Relaxed crystal structures

Na2CoCl4 (Pnma), relaxed in r2SCAN+U+rVV10:
{"group": "Pnma", "cell": {"a": 13.496, "b": 7.93, "c": 6.371}, "sites": [["Na", "4a", 0, 0, 0], ["Na", "4c", 0.2686, 0.25, 0.9905], ["Co", "4c", 0.0912, 0.25, 0.4089], ["Cl", "4c", 0.0906, 0.25, 0.7641], ["Cl", "4c", 0.4352, 0.25, 0.2334], ["Cl", "8d", 0.1668, 0.0224, 0.2571]]}

LiCoCl3 (R3c), relaxed in r2SCAN+U+rVV10:
{"group": "R3c", "cell": {"a": 6.206, "c": 16.795}, "sites": [["Li", "6a", 0, 0, 0.305], ["Co", "6a", 0, 0, -0.0016], ["Cl", "18b", 0.0229, 0.3458, 0.0716]]}

MgCo2Cl6 (Pnnm), relaxed in r2SCAN+U+rVV10:
{"group": "Pnnm", "cell": {"a": 5.61, "b": 5.959, "c": 10.956}, "sites": [["Mg", "2a", 0, 0, 0], ["Co", "4e", 0, 0, 0.3328], ["Cl", "4g", 0.2754, 0.3358, 0], ["Cl", "8h", 0.2687, 0.3321, 0.3318]]}

Co2CrCl6 (Pnnm), relaxed in r2SCAN+U+rVV10:
{"group": "Pnnm", "cell": {"a": 5.713, "b": 6.084, "c": 10.666}, "sites": [["Cr", "2a", 0, 0, 0], ["Co", "4e", 0, 0, 0.335], ["Cl", "4g", 0.2732, 0.3489, 0], ["Cl", "8h", 0.27, 0.3401, 0.333]]}

CoCrCl4 (P21212), relaxed in r2SCAN+U+rVV10:
{"group": "P2_12_12", "cell": {"a": 5.754, "b": 6.185, "c": 7.072}, "sites": [["Cr", "2a", 0, 0, 0.1263], ["Co", "2a", 0, 0, 0.6265], ["Cl", "4c", 0.2728, 0.351, 0.1249], ["Cl", "4c", 0.2693, 0.3414, 0.6236]]}

Co2FeCl6 (Pnnm), relaxed in r2SCAN+U+rVV10:
{"group": "Pnnm", "cell": {"a": 5.573, "b": 5.904, "c": 11.031}, "sites": [["Fe", "2a", 0, 0, 0], ["Co", "4e", 0, 0, 0.3323], ["Cl", "4g", 0.2741, 0.334, 0], ["Cl", "8h", 0.2696, 0.3315, 0.332]]}

Co2CrCl6 (C2/m), relaxed in r2SCAN+U+rVV10:
{"group": "C2/m", "cell": {"a": 6.361, "b": 10.541, "c": 6.197, "beta": 112.13}, "sites": [["Cr", "2a", 0, 0, 0], ["Co", "4g", 0, 0.3366, 0], ["Cl", "4i", 0.7321, 0, 0.2473], ["Cl", "8j", 0.2465, 0.1662, 0.2274]]}

Co2CrCl6 (C2/m), relaxed in r2SCAN+U+rVV10:
{"group": "C2/m", "cell": {"a": 19.159, "b": 3.516, "c": 6.183, "beta": 112.17}, "sites": [["Cr", "2a", 0, 0, 0], ["Co", "4i", 0.333, 0, 0.024], ["Cl", "4i", 0.9113, 0, 0.2557], ["Cl", "4i", 0.5839, 0, 0.2192], ["Cl", "4i", 0.2454, 0, 0.2271]]}
